Relaxed structures from a DFT study of CH3CO adsorbed on Al/Co-terminated CoAl(110)

They can include metastable forms and reference structures, such as a clean host or a free molecule. Learned potentials proposed many of the starting structures, and made any amorphous part.

A slab (Al32C2Co32H3O), relaxed in rev-vdW-DF2 with the first 32 atoms held:
70
Lattice="9.8332 0 0 -3.2777 9.2708 0 0 0 22.5" pbc="T T F"
Al 0 0 6
Co 2.458 0 6
Al 4.917 0 6
Co 7.375 0 6
Co -0.819 2.318 6
Al 1.639 2.318 6
Co 4.097 2.318 6
Al 6.555 2.318 6
Al -1.639 4.635 6
Co 0.819 4.635 6
Al 3.278 4.635 6
Co 5.736 4.635 6
Co -2.458 6.953 6
Al 0 6.953 6
Co 2.458 6.953 6
Al 4.917 6.953 6
Co 0.819 1.159 8.007
Al 3.278 1.159 8.007
Co 5.736 1.159 8.007
Al 8.194 1.159 8.007
Al 0 3.477 8.007
Co 2.458 3.477 8.007
Al 4.917 3.477 8.007
Co 7.375 3.477 8.007
Co -0.819 5.794 8.007
Al 1.639 5.794 8.007
Co 4.097 5.794 8.007
Al 6.555 5.794 8.007
Al -1.639 8.112 8.007
Co 0.819 8.112 8.007
Al 3.278 8.112 8.007
Co 5.736 8.112 8.007
Co 2.458 0.003 9.994
Al 4.924 0.003 9.988
Co -0.806 2.318 10.002
Al 1.635 2.308 10.008
Co 4.092 2.317 9.992
Al 6.571 2.312 10.017
Al -1.635 4.633 9.998
Co 0.836 4.639 10.02
Al 3.275 4.635 10.017
Co 5.724 4.645 10.021
Co 2.455 6.936 10.033
Al 4.911 6.943 10.049
Al -0.013 6.958 10.018
Co 7.365 6.951 10.001
Al -3.273 9.268 10.015
Co 4.112 9.266 9.988
Co 0.836 1.145 11.941
Co 5.747 1.118 11.926
Co 7.44 3.491 11.936
Co -0.851 5.757 11.925
Co 0.843 8.163 11.908
Co 2.556 3.469 12.004
Co 4.101 5.644 12.05
Co 5.761 8.124 11.951
Al 3.293 1.162 12.14
Al 8.205 1.172 12.135
Al 5.029 3.393 12.081
Al -1.607 8.092 12.132
Al 3.308 8.119 12.077
Al 0.068 3.478 12.155
Al 6.55 5.789 12.156
Al 1.522 5.868 12.178
C 3.132 4.4 13.524
O 2.766 5.719 13.597
H 4.206 2.96 14.76
C 3.665 3.912 14.846
H 4.313 4.676 15.307
H 2.803 3.749 15.516

A slab (Al32C2Co32H3O), relaxed in rev-vdW-DF2 with the first 32 atoms held:
70
Lattice="9.8332 0 0 -3.2777 9.2708 0 0 0 22.5" pbc="T T F"
Al 0 0 6
Co 2.458 0 6
Al 4.917 0 6
Co 7.375 0 6
Co -0.819 2.318 6
Al 1.639 2.318 6
Co 4.097 2.318 6
Al 6.555 2.318 6
Al -1.639 4.635 6
Co 0.819 4.635 6
Al 3.278 4.635 6
Co 5.736 4.635 6
Co -2.458 6.953 6
Al 0 6.953 6
Co 2.458 6.953 6
Al 4.917 6.953 6
Co 0.819 1.159 8.007
Al 3.278 1.159 8.007
Co 5.736 1.159 8.007
Al 8.194 1.159 8.007
Al 0 3.477 8.007
Co 2.458 3.477 8.007
Al 4.917 3.477 8.007
Co 7.375 3.477 8.007
Co -0.819 5.794 8.007
Al 1.639 5.794 8.007
Co 4.097 5.794 8.007
Al 6.555 5.794 8.007
Al -1.639 8.112 8.007
Co 0.819 8.112 8.007
Al 3.278 8.112 8.007
Co 5.736 8.112 8.007
Al 4.917 0.008 9.988
Co -0.806 2.31 10.021
Al 1.631 2.31 10.048
Co 4.088 2.33 9.988
Al 6.545 2.331 10.017
Co 0.821 4.625 10.001
Al 3.273 4.639 10.015
Co 5.732 4.649 10.002
Al 8.191 4.638 9.998
Al 0.009 6.943 10.018
Al 4.908 6.947 10.008
Co -2.46 6.97 10.02
Co 2.462 6.954 9.994
Al -3.277 9.268 10.018
Co -0.835 9.262 10.033
Co 4.098 9.266 9.992
Co 5.694 1.156 11.926
Co 7.367 3.543 11.935
Co -0.844 5.752 11.925
Co 4.079 5.806 11.942
Co 0.86 8.152 11.908
Co 0.677 1.113 12.05
Co 2.461 3.504 11.951
Co 5.697 8.203 12.006
Al 3.275 1.19 12.076
Al 8.079 1.239 12.081
Al 4.926 3.491 12.135
Al 1.61 5.817 12.132
Al 3.275 8.127 12.141
Al -0.003 3.471 12.156
Al 6.534 5.86 12.156
Al -1.53 8.027 12.177
C 6.384 9.059 13.524
O -2.084 9.152 13.596
C 9.026 0.132 14.847
H 7.948 0.323 14.761
H -0.303 0.998 15.307
H 5.883 8.537 15.519

A slab (Al32C2Co32H3O), relaxed in rev-vdW-DF2 with the first 32 atoms held:
70
Lattice="9.8332 0 0 -3.2777 9.2708 0 0 0 22.5" pbc="T T F"
Al 0 0 6
Co 2.458 0 6
Al 4.917 0 6
Co 7.375 0 6
Co -0.819 2.318 6
Al 1.639 2.318 6
Co 4.097 2.318 6
Al 6.555 2.318 6
Al -1.639 4.635 6
Co 0.819 4.635 6
Al 3.278 4.635 6
Co 5.736 4.635 6
Co -2.458 6.953 6
Al 0 6.953 6
Co 2.458 6.953 6
Al 4.917 6.953 6
Co 0.819 1.159 8.007
Al 3.278 1.159 8.007
Co 5.736 1.159 8.007
Al 8.194 1.159 8.007
Al 0 3.477 8.007
Co 2.458 3.477 8.007
Al 4.917 3.477 8.007
Co 7.375 3.477 8.007
Co -0.819 5.794 8.007
Al 1.639 5.794 8.007
Co 4.097 5.794 8.007
Al 6.555 5.794 8.007
Al -1.639 8.112 8.007
Co 0.819 8.112 8.007
Al 3.278 8.112 8.007
Co 5.736 8.112 8.007
Co 2.457 0.002 9.992
Al 4.923 0.003 9.999
Co 7.379 0.001 9.995
Co -0.817 2.314 9.997
Al 1.635 2.312 10.023
Co 4.082 2.326 9.995
Al 6.557 2.318 10.018
Co 0.834 4.641 10.033
Al 3.273 4.635 10.038
Co 5.735 4.636 9.996
Al 8.193 4.632 9.999
Co 2.453 6.939 10.03
Al -0.004 6.957 10.017
Al 4.918 6.958 10.018
Co 7.371 6.954 9.991
Al -3.277 9.267 10.012
Co 0.813 1.13 11.939
Co 5.736 1.146 11.929
Co 7.399 3.487 11.939
Co -0.842 5.77 11.907
Co 4.131 5.794 11.928
Co 0.836 8.146 11.919
Co 5.751 8.121 11.946
Al 3.283 1.154 12.109
Al 8.188 1.163 12.143
Al 0.019 3.465 12.102
Co 2.519 3.466 12.06
Al 4.962 3.452 12.11
Al 6.561 5.8 12.145
Al -1.62 8.094 12.133
Al 3.296 8.126 12.125
Al 1.576 5.858 12.272
C 2.37 4.081 13.802
O 1.978 5.298 14.036
H 3.266 2.398 14.858
C 2.668 3.296 15.051
H 1.701 2.979 15.48
H 3.166 3.945 15.79

A slab (Al32C2Co32H3O), relaxed in rev-vdW-DF2 with the first 32 atoms held:
70
Lattice="9.8332 0 0 -3.2777 9.2708 0 0 0 22.5" pbc="T T F"
Al 0 0 6
Co 2.458 0 6
Al 4.917 0 6
Co 7.375 0 6
Co -0.819 2.318 6
Al 1.639 2.318 6
Co 4.097 2.318 6
Al 6.555 2.318 6
Al -1.639 4.635 6
Co 0.819 4.635 6
Al 3.278 4.635 6
Co 5.736 4.635 6
Co -2.458 6.953 6
Al 0 6.953 6
Co 2.458 6.953 6
Al 4.917 6.953 6
Co 0.819 1.159 8.007
Al 3.278 1.159 8.007
Co 5.736 1.159 8.007
Al 8.194 1.159 8.007
Al 0 3.477 8.007
Co 2.458 3.477 8.007
Al 4.917 3.477 8.007
Co 7.375 3.477 8.007
Co -0.819 5.794 8.007
Al 1.639 5.794 8.007
Co 4.097 5.794 8.007
Al 6.555 5.794 8.007
Al -1.639 8.112 8.007
Co 0.819 8.112 8.007
Al 3.278 8.112 8.007
Co 5.736 8.112 8.007
Al 0.002 0.003 10.028
Co 2.444 0.01 10.005
Al 4.914 0.001 10.004
Co -0.805 2.308 10.005
Al 1.642 2.321 10.045
Co 4.091 2.322 9.997
Al 6.548 2.323 10.016
Al -1.637 4.633 10.005
Co 0.825 4.631 9.997
Al 3.28 4.639 10.012
Co 5.736 4.64 9.999
Al 0.007 6.948 10.017
Co 2.462 6.955 9.999
Al 4.914 6.95 10.039
Co 7.36 6.957 9.997
Co 4.105 9.258 9.997
Co 5.701 1.144 11.931
Co 2.482 3.51 11.949
Co 7.391 3.502 11.935
Co -0.822 5.756 11.931
Co 0.838 8.136 11.934
Co 0.784 1.112 12.049
Co 4.085 5.776 11.951
Al 3.264 1.172 12.128
Al 8.102 1.194 12.059
Al 0.016 3.468 12.13
Al 4.939 3.472 12.144
Al 1.627 5.814 12.144
Al 6.547 5.809 12.133
Al -1.575 8.038 12.062
Al 3.295 8.109 12.134
Co 5.8 8.203 12.071
C 6.223 8.796 13.784
O 0.416 0.561 13.919
H 5.257 7.22 14.912
C 5.749 8.184 15.079
H 5.031 8.879 15.549
H 6.601 8.07 15.769

A slab (Al32C2Co32H3O), relaxed in rev-vdW-DF2 with the first 32 atoms held:
70
Lattice="9.8332 0 0 -3.2777 9.2708 0 0 0 22.5" pbc="T T F"
Al 0 0 6
Co 2.458 0 6
Al 4.917 0 6
Co 7.375 0 6
Co -0.819 2.318 6
Al 1.639 2.318 6
Co 4.097 2.318 6
Al 6.555 2.318 6
Al -1.639 4.635 6
Co 0.819 4.635 6
Al 3.278 4.635 6
Co 5.736 4.635 6
Co -2.458 6.953 6
Al 0 6.953 6
Co 2.458 6.953 6
Al 4.917 6.953 6
Co 0.819 1.159 8.007
Al 3.278 1.159 8.007
Co 5.736 1.159 8.007
Al 8.194 1.159 8.007
Al 0 3.477 8.007
Co 2.458 3.477 8.007
Al 4.917 3.477 8.007
Co 7.375 3.477 8.007
Co -0.819 5.794 8.007
Al 1.639 5.794 8.007
Co 4.097 5.794 8.007
Al 6.555 5.794 8.007
Al -1.639 8.112 8.007
Co 0.819 8.112 8.007
Al 3.278 8.112 8.007
Co 5.736 8.112 8.007
Al 4.912 0.003 10.014
Co 7.371 0.013 10.002
Al 9.83 0.003 9.998
Co -0.821 2.334 10.02
Al 1.648 2.307 10.018
Co 4.1 2.318 9.994
Al 6.547 2.311 10.008
Al -1.638 4.632 10.018
Co 0.804 4.627 10.033
Al 3.278 4.643 9.988
Co 5.736 4.63 9.992
Co -2.445 6.945 10.021
Al -0.008 6.945 10.049
Co 2.449 6.965 9.988
Al 4.906 6.966 10.017
Co -0.818 9.26 10.001
Co 0.794 1.116 11.925
Co 5.717 1.17 11.942
Co 2.498 3.516 11.908
Co 4.055 5.791 11.926
Co 5.728 8.179 11.936
Co 7.335 3.567 12.005
Co 0.823 8.139 11.951
Al 3.248 1.182 12.132
Al 4.914 3.491 12.14
Co -0.962 5.748 12.05
Al 1.635 5.825 12.076
Al 6.439 5.873 12.082
Al 3.287 8.126 12.135
Al 8.172 1.224 12.155
Al 0.108 3.391 12.177
Al -1.642 8.105 12.156
C 8.024 4.415 13.525
O -0.445 4.514 13.597
C 7.385 4.751 14.848
H 6.305 4.933 14.764
H -1.952 5.621 15.307
H 7.53 3.886 15.518
